Relaxed structures from a DFT study of bis(N,N'-diisopropylacetamidinato)iron adsorbed on bare Cu(111)

They can include metastable forms and reference structures, such as a clean host or a free molecule. Learned potentials proposed many of the starting structures, and made any amorphous part.

The free adsorbate (C16FeH34N4, net moment 4 μB), relaxed in r2SCAN+rVV10:
55
C16FeH34N4
Fe -0.026 -0.005 -0.081
C 1.691 0.172 -3.262
C 1.975 1.349 -2.337
C 3.437 1.346 -1.89
N 1.081 1.259 -1.202
C 0.728 2.285 -0.431
C 1.214 3.695 -0.609
N -0.102 1.915 0.54
C -0.624 2.816 1.546
C -0.716 2.066 2.87
C -1.995 3.349 1.131
H 1.857 -0.766 -2.726
H 2.345 0.192 -4.136
H 0.653 0.188 -3.597
H 1.785 2.274 -2.902
H 4.113 1.395 -2.746
H 3.65 2.191 -1.233
H 3.646 0.428 -1.334
H 1.938 3.941 0.171
H 1.697 3.836 -1.573
H 0.39 4.404 -0.521
H 0.055 3.669 1.683
H -1.126 2.703 3.656
H -1.367 1.195 2.753
H 0.267 1.71 3.181
H -2.687 2.513 1.002
H -2.404 4.024 1.885
H -1.938 3.884 0.181
C -3.266 -0.479 -1.622
C -2.916 -1.532 -0.58
C -3.843 -1.425 0.631
N -1.533 -1.347 -0.195
C -0.759 -2.292 0.335
C -1.205 -3.694 0.634
N 0.468 -1.845 0.592
C 1.51 -2.643 1.2
C 2.402 -3.268 0.127
C 2.327 -1.753 2.128
H -4.305 -0.574 -1.944
H -3.123 0.519 -1.201
H -2.617 -0.571 -2.494
H -3.056 -2.522 -1.04
H -3.604 -2.182 1.38
H -3.724 -0.443 1.097
H -4.889 -1.546 0.341
H -0.459 -4.417 0.302
H -1.327 -3.825 1.712
H -2.155 -3.924 0.157
H 1.07 -3.452 1.801
H 3.198 -3.869 0.573
H 2.858 -2.477 -0.473
H 1.823 -3.905 -0.545
H 2.756 -0.925 1.558
H 1.696 -1.33 2.911
H 3.142 -2.311 2.595

A slab (C16Cu108FeH34N4, net moment 3.9 μB), relaxed in r2SCAN+rVV10 with the first 54 atoms held:
163
Lattice="13.0813 0 0 -6.5407 11.3288 0 0 0 30" pbc="T T F"
Cu 2.907 0 5
Cu 7.267 0 5
Cu 11.628 0 5
Cu 0.727 1.259 5
Cu 5.087 1.259 5
Cu 9.448 1.259 5
Cu -1.454 2.518 5
Cu 2.907 2.518 5
Cu 7.267 2.518 5
Cu 0.727 3.776 5
Cu 5.087 3.776 5
Cu 9.448 3.776 5
Cu -1.454 5.035 5
Cu 2.907 5.035 5
Cu 7.267 5.035 5
Cu -3.634 6.294 5
Cu 0.727 6.294 5
Cu 5.087 6.294 5
Cu -1.454 7.553 5
Cu 2.907 7.553 5
Cu 7.267 7.553 5
Cu -3.634 8.811 5
Cu 0.727 8.811 5
Cu 5.087 8.811 5
Cu -5.814 10.07 5
Cu -1.454 10.07 5
Cu 2.907 10.07 5
Cu 1.454 0 7.056
Cu 5.814 0 7.056
Cu 10.174 0 7.056
Cu -0.727 1.259 7.056
Cu 3.634 1.259 7.056
Cu 7.994 1.259 7.056
Cu 1.454 2.518 7.056
Cu 5.814 2.518 7.056
Cu 10.174 2.518 7.056
Cu -0.727 3.776 7.056
Cu 3.634 3.776 7.056
Cu 7.994 3.776 7.056
Cu -2.907 5.035 7.056
Cu 1.454 5.035 7.056
Cu 5.814 5.035 7.056
Cu -0.727 6.294 7.056
Cu 3.634 6.294 7.056
Cu 7.994 6.294 7.056
Cu -2.907 7.553 7.056
Cu 1.454 7.553 7.056
Cu 5.814 7.553 7.056
Cu -5.087 8.811 7.056
Cu -0.727 8.811 7.056
Cu 3.634 8.811 7.056
Cu -2.907 10.07 7.056
Cu 1.454 10.07 7.056
Cu 5.814 10.07 7.056
Cu 2.174 1.246 9.088
Cu 6.531 1.239 9.093
Cu 10.909 1.281 9.138
Cu -0.022 2.507 9.12
Cu 4.359 2.503 9.094
Cu 8.712 2.5 9.082
Cu 2.179 3.764 9.084
Cu 6.533 3.761 9.092
Cu -0.029 5.016 9.123
Cu 4.36 5.023 9.093
Cu 8.711 5.03 9.082
Cu 2.167 6.276 9.089
Cu 6.534 6.286 9.089
Cu -0.012 7.538 9.093
Cu 4.353 7.544 9.095
Cu 8.719 7.543 9.094
Cu -2.183 8.777 9.106
Cu 2.164 8.793 9.103
Cu 6.534 8.806 9.092
Cu -0.006 10.045 9.101
Cu -4.367 10.061 9.095
Cu 4.35 10.066 9.091
Cu -2.189 11.312 9.092
Cu 2.174 11.316 9.084
Cu 6.532 11.318 9.092
Cu -2.174 3.774 9.162
Cu -2.168 6.25 9.162
Cu 0.733 1.227 11.117
Cu 5.075 1.232 11.136
Cu 9.416 1.235 11.107
Cu 2.914 2.485 11.128
Cu 7.229 2.485 11.132
Cu 0.786 3.759 11.091
Cu 5.075 3.753 11.137
Cu 9.354 3.766 11.075
Cu 2.919 5.02 11.118
Cu 7.224 5.022 11.127
Cu 0.728 6.274 11.125
Cu 5.079 6.281 11.13
Cu 9.408 6.281 11.114
Cu 2.901 7.532 11.117
Cu 7.24 7.547 11.121
Cu -3.648 8.809 11.118
Cu 5.076 8.806 11.127
Cu -1.467 10.049 11.112
Cu 2.891 10.058 11.116
Cu 7.256 10.054 11.141
Cu -3.643 11.311 11.139
Cu 0.712 11.299 11.127
Cu 5.082 11.311 11.127
Cu -1.459 7.515 11.201
Cu 0.703 8.77 11.167
Cu -1.451 2.528 11.282
Cu -1.472 5.03 11.444
N -1.47 3.677 13.034
H 10.095 1.364 13.269
H 9.565 3.879 13.292
H 2.93 7.718 13.341
H -3.554 6.334 13.352
Fe -0.212 6.572 13.415
H -3.268 8.914 13.467
H -0.432 1.456 13.744
H 1.716 9.908 13.734
C -0.328 3.591 13.831
H 2.907 3.855 13.763
H 8.117 7.311 13.801
C 10.385 3.444 13.889
H 2.794 5.609 13.851
H -1.889 10.482 13.866
H -0.155 10.797 13.978
H 1.171 2.071 14.142
C -3.964 7.004 14.119
C 10.016 1.987 14.169
N 0.292 4.677 14.189
H 3.844 8.93 14.235
C 0.101 2.221 14.303
N -1.667 7.843 14.327
C -3.079 8.223 14.317
N 0.524 8.261 14.291
C 2.97 8.278 14.284
C 2.747 4.695 14.446
C -0.715 8.77 14.397
C -0.982 10.248 14.43
H 8.979 1.941 14.511
C 1.708 9.096 14.486
H 10.646 1.541 14.941
H 9.022 6.435 15.044
H -2.271 5.215 15.097
H 3.112 7.562 15.096
C 10.465 4.189 15.218
C 1.408 4.57 15.156
H 3.567 4.712 15.166
H -0.099 2.085 15.371
H -1.119 10.613 15.449
H 1.372 3.588 15.63
C -3.529 8.911 15.609
H -4.613 9.044 15.587
H 9.478 4.204 15.685
H -3.079 9.889 15.761
H -1.937 3.681 15.909
H 1.165 6.613 15.855
C 1.762 9.721 15.883
H 2.695 10.277 15.998
H 0.94 10.407 16.076
C 1.199 5.601 16.258
H -3.279 8.279 16.465
H 1.738 8.934 16.642
H 0.258 5.416 16.78
H 2.014 5.536 16.982

A slab (C16Cu108FeH34N4, net moment 3.6 μB), relaxed in r2SCAN+rVV10 with the first 54 atoms held:
163
Lattice="13.0813 0 0 -6.5407 11.3288 0 0 0 30" pbc="T T F"
Cu 2.907 0 5
Cu 7.267 0 5
Cu 11.628 0 5
Cu 0.727 1.259 5
Cu 5.087 1.259 5
Cu 9.448 1.259 5
Cu -1.454 2.518 5
Cu 2.907 2.518 5
Cu 7.267 2.518 5
Cu 0.727 3.776 5
Cu 5.087 3.776 5
Cu 9.448 3.776 5
Cu -1.454 5.035 5
Cu 2.907 5.035 5
Cu 7.267 5.035 5
Cu -3.634 6.294 5
Cu 0.727 6.294 5
Cu 5.087 6.294 5
Cu -1.454 7.553 5
Cu 2.907 7.553 5
Cu 7.267 7.553 5
Cu -3.634 8.811 5
Cu 0.727 8.811 5
Cu 5.087 8.811 5
Cu -5.814 10.07 5
Cu -1.454 10.07 5
Cu 2.907 10.07 5
Cu 1.454 0 7.056
Cu 5.814 0 7.056
Cu 10.174 0 7.056
Cu -0.727 1.259 7.056
Cu 3.634 1.259 7.056
Cu 7.994 1.259 7.056
Cu 1.454 2.518 7.056
Cu 5.814 2.518 7.056
Cu 10.174 2.518 7.056
Cu -0.727 3.776 7.056
Cu 3.634 3.776 7.056
Cu 7.994 3.776 7.056
Cu -2.907 5.035 7.056
Cu 1.454 5.035 7.056
Cu 5.814 5.035 7.056
Cu -0.727 6.294 7.056
Cu 3.634 6.294 7.056
Cu 7.994 6.294 7.056
Cu -2.907 7.553 7.056
Cu 1.454 7.553 7.056
Cu 5.814 7.553 7.056
Cu -5.087 8.811 7.056
Cu -0.727 8.811 7.056
Cu 3.634 8.811 7.056
Cu -2.907 10.07 7.056
Cu 1.454 10.07 7.056
Cu 5.814 10.07 7.056
Cu 6.534 1.249 9.093
Cu 2.18 1.252 9.087
Cu 10.893 1.252 9.09
Cu -0.006 2.51 9.091
Cu 4.36 2.507 9.093
Cu 8.715 2.508 9.088
Cu -2.178 3.786 9.133
Cu 2.174 3.767 9.091
Cu -0.04 5.021 9.149
Cu 4.353 5.018 9.09
Cu 8.69 5.023 9.124
Cu -2.178 6.262 9.134
Cu 2.17 6.276 9.093
Cu 6.546 6.259 9.147
Cu -0.007 7.535 9.097
Cu 4.355 7.533 9.09
Cu 8.715 7.539 9.09
Cu -2.184 8.795 9.091
Cu 2.172 8.79 9.093
Cu 6.532 8.796 9.089
Cu -4.368 10.065 9.088
Cu -0.007 10.053 9.087
Cu 4.347 10.057 9.084
Cu -2.185 11.315 9.092
Cu 2.166 11.308 9.088
Cu 6.532 11.322 9.083
Cu 6.552 3.786 9.154
Cu 0.735 1.232 11.112
Cu 5.077 1.24 11.133
Cu 9.435 1.217 11.099
Cu 2.899 2.499 11.137
Cu 7.255 2.471 11.128
Cu 11.629 2.474 11.107
Cu 9.428 3.729 11.108
Cu 0.736 3.756 11.121
Cu 5.064 3.759 11.125
Cu 2.893 5.015 11.139
Cu 0.722 6.28 11.125
Cu 5.051 6.268 11.12
Cu 9.431 6.304 11.109
Cu 2.892 7.531 11.139
Cu -1.457 7.556 11.125
Cu 7.251 7.561 11.113
Cu -3.639 8.816 11.1
Cu 0.718 8.795 11.133
Cu 5.058 8.794 11.111
Cu 2.891 10.039 11.127
Cu -1.454 10.063 11.13
Cu 7.256 10.07 11.113
Cu -3.636 11.322 11.127
Cu 0.707 11.297 11.128
Cu 5.078 11.289 11.111
Cu -1.473 5.004 11.44
Cu 7.26 5.028 11.445
H -0.724 2.448 13.051
H 6.504 7.577 13.057
Fe 9.435 5.019 13.259
H 9.404 0.642 13.375
H -3.613 9.387 13.371
N -1.698 5.048 13.645
H 5.059 4.004 13.654
N 7.489 4.982 13.653
H 0.734 6.025 13.654
H 10.707 2.465 13.753
H 8.155 7.57 13.757
H 6.983 1.059 13.992
C -1.316 2.619 13.966
C 7.097 7.41 13.971
H -1.193 8.971 13.988
C 7.142 3.685 14.065
C -1.351 6.345 14.059
H 5.447 2.357 14.167
N 8.103 2.837 14.187
N -2.312 7.193 14.18
H 0.345 7.672 14.168
C 5.684 3.408 14.325
C 0.107 6.62 14.324
C 9.015 0.563 14.397
C -3.224 9.466 14.393
C -1.072 4.008 14.503
H 0.011 4.178 14.529
H 5.778 5.847 14.538
C 6.86 6.021 14.511
C 7.807 1.459 14.605
C -2.017 8.569 14.601
H -2.95 10.512 14.551
H 2.2 10.846 14.555
H -0.992 1.86 14.681
H 6.771 8.169 14.686
H 9.819 0.822 15.088
H -4.029 9.206 15.084
H 5.411 3.668 15.352
H 0.377 6.358 15.351
H 10.378 3.87 15.912
C -1.636 4.115 15.923
C 7.426 5.918 15.93
H 8.492 6.165 15.917
C 7.412 1.411 16.082
C -1.623 8.616 16.079
H 6.49 1.951 16.291
H 7.317 4.911 16.34
H -1.523 5.121 16.333
H -0.701 8.076 16.288
H 7.278 0.375 16.399
H -1.489 9.653 16.396
H -1.13 3.413 16.59
H 6.919 6.618 16.597
H 8.211 1.85 16.687
H -2.421 8.177 16.682

A slab (C16Cu108FeH34N4, net moment 4.3 μB), relaxed in r2SCAN+rVV10 with the first 54 atoms held:
163
Lattice="13.0813 0 0 -6.5407 11.3288 0 0 0 30" pbc="T T F"
Cu 2.907 0 5
Cu 7.267 0 5
Cu 11.628 0 5
Cu 0.727 1.259 5
Cu 5.087 1.259 5
Cu 9.448 1.259 5
Cu -1.454 2.518 5
Cu 2.907 2.518 5
Cu 7.267 2.518 5
Cu 0.727 3.776 5
Cu 5.087 3.776 5
Cu 9.448 3.776 5
Cu -1.454 5.035 5
Cu 2.907 5.035 5
Cu 7.267 5.035 5
Cu -3.634 6.294 5
Cu 0.727 6.294 5
Cu 5.087 6.294 5
Cu -1.454 7.553 5
Cu 2.907 7.553 5
Cu 7.267 7.553 5
Cu -3.634 8.811 5
Cu 0.727 8.811 5
Cu 5.087 8.811 5
Cu -5.814 10.07 5
Cu -1.454 10.07 5
Cu 2.907 10.07 5
Cu 1.454 0 7.056
Cu 5.814 0 7.056
Cu 10.174 0 7.056
Cu -0.727 1.259 7.056
Cu 3.634 1.259 7.056
Cu 7.994 1.259 7.056
Cu 1.454 2.518 7.056
Cu 5.814 2.518 7.056
Cu 10.174 2.518 7.056
Cu -0.727 3.776 7.056
Cu 3.634 3.776 7.056
Cu 7.994 3.776 7.056
Cu -2.907 5.035 7.056
Cu 1.454 5.035 7.056
Cu 5.814 5.035 7.056
Cu -0.727 6.294 7.056
Cu 3.634 6.294 7.056
Cu 7.994 6.294 7.056
Cu -2.907 7.553 7.056
Cu 1.454 7.553 7.056
Cu 5.814 7.553 7.056
Cu -5.087 8.811 7.056
Cu -0.727 8.811 7.056
Cu 3.634 8.811 7.056
Cu -2.907 10.07 7.056
Cu 1.454 10.07 7.056
Cu 5.814 10.07 7.056
Cu 2.171 1.243 9.093
Cu 6.539 1.241 9.103
Cu 10.895 1.243 9.097
Cu -0.011 2.499 9.093
Cu 4.355 2.504 9.091
Cu 8.718 2.503 9.093
Cu 2.169 3.767 9.085
Cu 6.537 3.765 9.094
Cu 10.894 3.761 9.094
Cu -0.01 5.023 9.091
Cu 4.358 5.028 9.088
Cu 8.716 5.022 9.097
Cu -2.184 6.291 9.107
Cu 2.173 6.286 9.093
Cu 6.536 6.281 9.098
Cu 4.356 7.542 9.094
Cu 8.713 7.539 9.095
Cu -0.01 7.554 9.117
Cu -2.183 8.806 9.117
Cu 2.157 8.801 9.118
Cu 6.534 8.796 9.096
Cu -4.372 10.053 9.093
Cu -0.012 10.057 9.128
Cu 4.352 10.056 9.096
Cu -2.184 11.302 9.118
Cu 2.167 11.316 9.104
Cu 6.532 11.314 9.098
Cu 0.708 1.238 11.14
Cu 5.082 1.244 11.106
Cu 9.443 1.241 11.132
Cu 2.884 2.507 11.105
Cu 7.263 2.507 11.123
Cu 11.615 2.496 11.141
Cu 0.712 3.746 11.119
Cu 5.083 3.771 11.12
Cu 9.438 3.759 11.13
Cu -1.469 5.01 11.121
Cu 2.908 5.008 11.107
Cu 7.26 5.02 11.142
Cu 0.712 6.271 11.102
Cu 5.082 6.277 11.14
Cu 9.43 6.277 11.133
Cu 2.913 7.539 11.12
Cu 7.255 7.533 11.142
Cu -3.652 8.791 11.128
Cu 5.082 8.795 11.137
Cu 7.248 10.048 11.137
Cu 2.903 10.058 11.129
Cu -3.663 11.303 11.117
Cu 5.077 11.311 11.142
Cu -1.47 7.542 11.17
Cu 0.705 8.805 11.228
Cu -1.452 10.042 11.238
Cu 0.721 11.309 11.173
H 5.078 1.199 13.225
H 0.585 6.399 13.202
H 2.705 0.179 13.382
H 2.957 7.421 13.389
H 8.7 1.735 13.673
H 3.752 2.308 13.653
H 1.905 5.296 13.668
H -3.056 5.885 13.675
C 4.324 1.439 13.99
H 6.98 1.974 13.961
H -1.335 5.649 13.955
C 1.327 6.169 13.982
H 4.011 9.274 14.081
Fe -0.452 9.47 14.112
H -4.904 9.662 14.087
C 3.414 0.253 14.239
C 2.232 7.358 14.234
H -4.569 7.935 14.22
H 3.675 11.002 14.196
N 1.436 8.575 14.284
N -2.331 10.367 14.319
C 7.944 1.85 14.456
C -2.297 5.765 14.455
C -2.875 9.178 14.585
C 1.979 9.764 14.562
C 3.456 10.028 14.639
N -1.967 8.213 14.71
C -4.352 8.912 14.655
N 1.071 10.727 14.695
H 4.866 1.718 14.895
H 0.767 5.902 14.88
H 8.168 2.767 15.007
H -2.516 4.842 14.999
C 7.949 0.641 15.383
H 2.134 1.533 15.407
H 3.487 6.092 15.442
C -2.302 6.967 15.391
C 2.602 0.55 15.504
C 3.02 7.077 15.517
H 3.806 7.801 15.712
H -4.72 8.917 15.684
H 3.818 10.034 15.669
H -4.727 11.155 15.694
H 8.964 0.554 15.788
H -3.316 7.051 15.799
H 5.969 0.765 16.255
H -0.32 6.836 16.259
H 3.269 0.572 16.37
H 2.337 7.068 16.371
C 7.01 0.804 16.577
C -1.36 6.797 16.582
H 7.185 1.755 17.086
H -1.535 5.844 17.086
H -1.511 7.604 17.301
H 0.622 11.322 17.291

The free adsorbate (C16FeH34N4, net moment 4 μB), relaxed in r2SCAN+rVV10:
55
C16FeH34N4
Fe -0.137 0.125 -0.055
C -2.75 -3.143 -0.786
C -1.563 -2.472 -1.48
C -0.827 -3.432 -2.418
N -0.704 -1.75 -0.556
C 0.19 -2.271 0.283
C 0.441 -3.738 0.498
N 0.87 -1.32 0.925
C 1.88 -1.558 1.933
C 1.962 -0.326 2.826
C 3.238 -1.854 1.295
H -3.454 -3.533 -1.524
H -3.274 -2.421 -0.157
H -2.438 -3.976 -0.153
H -1.985 -1.687 -2.117
H -1.488 -3.739 -3.231
H 0.045 -2.943 -2.854
H -0.495 -4.338 -1.909
H -0.454 -4.329 0.328
H 1.211 -4.088 -0.193
H 0.8 -3.925 1.51
H 1.601 -2.414 2.565
H 2.717 -0.453 3.603
H 2.224 0.548 2.224
H 0.998 -0.13 3.298
H 3.54 -1.01 0.67
H 4.006 -2.013 2.056
H 3.193 -2.742 0.663
C 2.291 1.262 -2.497
C 1.713 2.37 -1.627
C 2.789 2.957 -0.713
N 0.619 1.819 -0.858
C -0.381 2.531 -0.342
C -0.519 4.022 -0.461
N -1.248 1.768 0.319
C -2.409 2.281 1.014
C -3.649 2.203 0.122
C -2.611 1.472 2.29
H 3.127 1.627 -3.096
H 2.647 0.445 -1.864
H 1.528 0.86 -3.165
H 1.35 3.167 -2.294
H 2.384 3.756 -0.09
H 3.171 2.175 -0.051
H 3.624 3.36 -1.291
H -1.54 4.296 -0.726
H -0.294 4.495 0.498
H 0.16 4.431 -1.205
H -2.25 3.331 1.298
H -4.534 2.579 0.64
H -3.828 1.164 -0.164
H -3.512 2.782 -0.793
H -2.746 0.417 2.038
H -1.739 1.552 2.94
H -3.492 1.813 2.838

A slab (C16Cu108FeH34N4, net moment 3.7 μB), relaxed in rev-vdW-DF2 with the first 54 atoms held:
163
Lattice="13.2553 0 0 -6.6277 11.4794 0 0 0 30.399" pbc="T T F"
Cu 2.946 0 5.066
Cu 7.364 0 5.066
Cu 11.783 0 5.066
Cu 0.737 1.276 5.066
Cu 5.155 1.276 5.066
Cu 9.574 1.276 5.066
Cu -1.473 2.551 5.066
Cu 2.946 2.551 5.066
Cu 7.364 2.551 5.066
Cu 0.737 3.826 5.066
Cu 5.155 3.826 5.066
Cu 9.574 3.826 5.066
Cu -1.473 5.102 5.066
Cu 2.946 5.102 5.066
Cu 7.364 5.102 5.066
Cu -3.682 6.378 5.066
Cu 0.737 6.378 5.066
Cu 5.155 6.378 5.066
Cu -1.473 7.654 5.066
Cu 2.946 7.654 5.066
Cu 7.364 7.654 5.066
Cu -3.682 8.928 5.066
Cu 0.737 8.928 5.066
Cu 5.155 8.928 5.066
Cu -5.891 10.204 5.066
Cu -1.473 10.204 5.066
Cu 2.946 10.204 5.066
Cu 1.473 0 7.15
Cu 5.891 0 7.15
Cu 10.309 0 7.15
Cu -0.737 1.276 7.15
Cu 3.682 1.276 7.15
Cu 8.1 1.276 7.15
Cu 1.473 2.551 7.15
Cu 5.891 2.551 7.15
Cu 10.309 2.551 7.15
Cu -0.737 3.826 7.15
Cu 3.682 3.826 7.15
Cu 8.1 3.826 7.15
Cu -2.946 5.102 7.15
Cu 1.473 5.102 7.15
Cu 5.891 5.102 7.15
Cu -0.737 6.378 7.15
Cu 3.682 6.378 7.15
Cu 8.1 6.378 7.15
Cu -2.946 7.654 7.15
Cu 1.473 7.654 7.15
Cu 5.891 7.654 7.15
Cu -5.155 8.928 7.15
Cu -0.737 8.928 7.15
Cu 3.682 8.928 7.15
Cu -2.946 10.204 7.15
Cu 1.473 10.204 7.15
Cu 5.891 10.204 7.15
Cu 2.201 1.259 9.207
Cu 6.614 1.253 9.212
Cu -0.026 2.539 9.242
Cu 4.414 2.532 9.214
Cu 8.824 2.53 9.197
Cu 2.205 3.808 9.199
Cu 6.617 3.808 9.211
Cu 4.414 5.087 9.211
Cu 8.825 5.095 9.197
Cu 2.186 6.356 9.213
Cu 6.619 6.366 9.208
Cu -0.015 7.63 9.217
Cu 4.409 7.641 9.211
Cu 8.832 7.64 9.209
Cu -2.212 8.885 9.227
Cu 2.192 8.908 9.217
Cu 6.619 8.92 9.211
Cu -4.427 10.191 9.213
Cu -0.01 10.176 9.216
Cu 4.407 10.197 9.209
Cu -2.221 11.459 9.21
Cu 2.2 11.463 9.2
Cu 6.617 11.465 9.211
Cu 11.054 1.297 9.258
Cu -2.202 3.823 9.286
Cu -0.033 5.083 9.253
Cu -2.197 6.328 9.285
Cu 9.538 1.246 11.247
Cu 0.792 3.808 11.239
Cu 9.472 3.811 11.213
Cu 0.737 1.24 11.263
Cu 5.137 1.242 11.287
Cu 2.947 2.513 11.278
Cu 7.321 2.514 11.282
Cu 5.137 3.798 11.286
Cu 2.951 5.083 11.261
Cu 7.317 5.084 11.277
Cu 0.726 6.354 11.312
Cu 5.143 6.36 11.279
Cu 9.535 6.355 11.255
Cu 2.934 7.626 11.254
Cu 7.335 7.641 11.268
Cu -3.699 8.916 11.263
Cu 0.71 8.888 11.298
Cu 5.14 8.917 11.275
Cu -1.492 10.173 11.256
Cu 2.927 10.187 11.263
Cu 7.35 10.182 11.292
Cu 0.717 11.444 11.276
Cu -3.695 11.454 11.291
Cu 5.146 11.459 11.278
Cu -1.477 2.56 11.442
Cu -1.478 7.602 11.367
Cu -1.5 5.09 11.659
N -1.509 3.698 13.231
H 10.205 1.376 13.436
H 9.692 3.897 13.49
H -3.637 6.378 13.516
H 2.906 7.723 13.506
Fe -0.322 6.583 13.619
H -3.338 8.965 13.736
H -0.463 1.469 13.945
H 1.685 9.922 13.879
C -0.357 3.614 14.023
H 2.899 3.868 13.961
H 2.794 5.635 14.033
H 8.224 7.356 14.044
C 10.519 3.454 14.086
H -1.943 10.512 14.076
H -0.196 10.835 14.139
H 1.15 2.087 14.343
C -4.021 7.024 14.326
C 10.145 1.99 14.353
N 0.27 4.71 14.367
C 2.955 8.299 14.447
H 3.832 8.96 14.381
C 0.073 2.242 14.506
N -1.699 7.861 14.481
C -3.117 8.231 14.55
N 0.496 8.28 14.479
C 2.736 4.721 14.639
C -0.739 8.798 14.576
C -1.014 10.279 14.618
H 9.105 1.945 14.713
C 1.689 9.118 14.651
H 10.788 1.524 15.115
H 9.153 6.415 15.237
C 1.387 4.605 15.342
H -2.3 5.22 15.317
H 3.112 7.591 15.274
C 10.601 4.188 15.428
H 3.556 4.737 15.373
H -0.13 2.106 15.582
H -1.122 10.649 15.648
H 1.346 3.615 15.819
H 9.605 4.206 15.897
C -3.504 8.859 15.898
H -4.593 9.018 15.925
C 1.758 9.771 16.041
H -1.976 3.666 16.123
H 1.141 6.654 16.064
H -3.022 9.824 16.086
H 2.7 10.332 16.135
H 0.935 10.468 16.235
C 1.174 5.63 16.457
H -3.236 8.171 16.715
H 1.743 8.994 16.822
H 0.224 5.438 16.979
H 1.991 5.554 17.19

A slab (C16Cu108FeH34N4, net moment 3.9 μB), relaxed in vdW-DF2 with the first 54 atoms held:
163
Lattice="13.7917 0 0 -6.8958 11.9439 0 0 0 31.629" pbc="T T F"
Cu 3.065 0 5.271
Cu 7.662 0 5.271
Cu 12.259 0 5.271
Cu 0.766 1.327 5.271
Cu 5.363 1.327 5.271
Cu 9.961 1.327 5.271
Cu -1.533 2.655 5.271
Cu 3.065 2.655 5.271
Cu 7.662 2.655 5.271
Cu 0.767 3.981 5.271
Cu 5.363 3.981 5.271
Cu 9.961 3.981 5.271
Cu -1.533 5.308 5.271
Cu 3.065 5.308 5.271
Cu 7.662 5.308 5.271
Cu -3.831 6.636 5.271
Cu 0.766 6.636 5.271
Cu 5.363 6.636 5.271
Cu -1.533 7.963 5.271
Cu 3.065 7.963 5.271
Cu 7.662 7.963 5.271
Cu -3.831 9.289 5.271
Cu 0.767 9.289 5.271
Cu 5.363 9.289 5.271
Cu -6.13 10.617 5.271
Cu -1.533 10.617 5.271
Cu 3.065 10.617 5.271
Cu 1.533 0 7.439
Cu 6.13 0 7.439
Cu 10.726 0 7.439
Cu -0.766 1.327 7.439
Cu 3.831 1.327 7.439
Cu 8.428 1.327 7.439
Cu 1.533 2.655 7.439
Cu 6.13 2.655 7.439
Cu 10.726 2.655 7.439
Cu -0.766 3.981 7.439
Cu 3.831 3.981 7.439
Cu 8.428 3.981 7.439
Cu -3.065 5.308 7.439
Cu 1.533 5.308 7.439
Cu 6.13 5.308 7.439
Cu -0.767 6.636 7.439
Cu 3.831 6.636 7.439
Cu 8.428 6.636 7.439
Cu -3.065 7.963 7.439
Cu 1.533 7.963 7.439
Cu 6.13 7.963 7.439
Cu -5.363 9.289 7.439
Cu -0.767 9.289 7.439
Cu 3.831 9.289 7.439
Cu -3.065 10.617 7.439
Cu 1.533 10.617 7.439
Cu 6.13 10.617 7.439
Cu 2.281 1.302 9.588
Cu 6.871 1.303 9.578
Cu 11.482 1.312 9.582
Cu -0.013 2.643 9.59
Cu 4.572 2.631 9.59
Cu 9.176 2.628 9.569
Cu -2.294 3.984 9.604
Cu 2.27 3.957 9.593
Cu 6.875 3.959 9.585
Cu -0.039 5.289 9.642
Cu 4.574 5.283 9.586
Cu 9.186 5.293 9.575
Cu -2.29 6.593 9.635
Cu 2.25 6.6 9.599
Cu 6.878 6.611 9.58
Cu -0.023 7.921 9.606
Cu 4.58 7.937 9.578
Cu 9.186 7.934 9.582
Cu -2.302 9.233 9.602
Cu 2.269 9.258 9.588
Cu 6.889 9.264 9.582
Cu -4.609 10.592 9.584
Cu -0.015 10.573 9.591
Cu 4.587 10.596 9.577
Cu -2.316 11.916 9.581
Cu 2.279 11.922 9.566
Cu 6.884 11.923 9.588
Cu 5.332 1.291 11.745
Cu 9.935 1.291 11.715
Cu 7.626 2.612 11.739
Cu 12.249 2.639 11.711
Cu 9.93 3.949 11.653
Cu 3.032 5.269 11.734
Cu 7.638 5.274 11.738
Cu 5.346 6.593 11.74
Cu 9.961 6.591 11.721
Cu 3.043 7.911 11.699
Cu 7.64 7.924 11.743
Cu -3.853 9.252 11.718
Cu 5.351 9.259 11.719
Cu -1.565 10.58 11.716
Cu 3.042 10.599 11.699
Cu 0.74 11.909 11.717
Cu 5.343 11.913 11.746
Cu 0.742 1.297 11.755
Cu 3.034 2.618 11.755
Cu 5.336 3.945 11.753
Cu 0.717 3.961 11.763
Cu 0.735 9.232 11.78
Cu 7.642 10.582 11.753
Cu -3.859 11.908 11.753
Cu 0.708 6.596 11.867
Cu -1.536 7.891 11.859
Cu -1.471 5.384 12.734
H 10.199 3.903 13.768
H 3.245 8.31 14.098
H -3.496 7.75 14.285
Fe -0.112 7.466 14.365
H 2.316 10.68 14.378
N -1.967 4.781 14.65
H 11.665 2.08 14.79
C 10.564 3.976 14.801
H 2.312 4.499 14.794
H 2.613 6.236 14.834
H -3.006 10.18 14.754
H 0.385 11.858 14.761
H 9.91 1.914 14.877
H 4.331 9.45 14.893
H -1.367 11.663 14.861
C 3.382 8.918 14.995
N 0.926 9.217 15.044
H 9.165 5.626 15.067
C 10.761 2.5 15.239
N -1.295 8.994 15.184
C -0.257 9.845 15.22
C 2.229 9.92 15.174
C -3.602 8.179 15.282
C -0.418 11.358 15.304
H -4.65 8.456 15.424
H 8.529 4.047 15.53
C 2.433 5.36 15.456
N -0.021 5.775 15.466
C -2.69 9.399 15.464
C 9.417 4.685 15.556
C -1.109 4.974 15.647
H 3.453 8.246 15.853
H -3.34 7.409 16.013
H 3.317 5.196 16.079
H 10.813 2.371 16.32
C 1.18 5.534 16.34
H -0.4 11.71 16.337
C 2.419 10.63 16.542
H 9.651 4.894 16.602
H 3.439 11.02 16.605
H 1.74 11.468 16.689
H 1.047 4.583 16.858
H 1.462 7.614 16.945
C -2.861 9.94 16.907
C -1.31 4.321 17.024
H -0.851 3.33 17.058
H -3.916 10.155 17.097
H -2.299 10.856 17.085
H -2.363 4.203 17.25
C 1.351 6.635 17.41
H 2.273 9.919 17.36
H -2.526 9.187 17.625
H -0.869 4.929 17.809
H 2.234 6.434 18.024
H 0.48 6.679 18.068
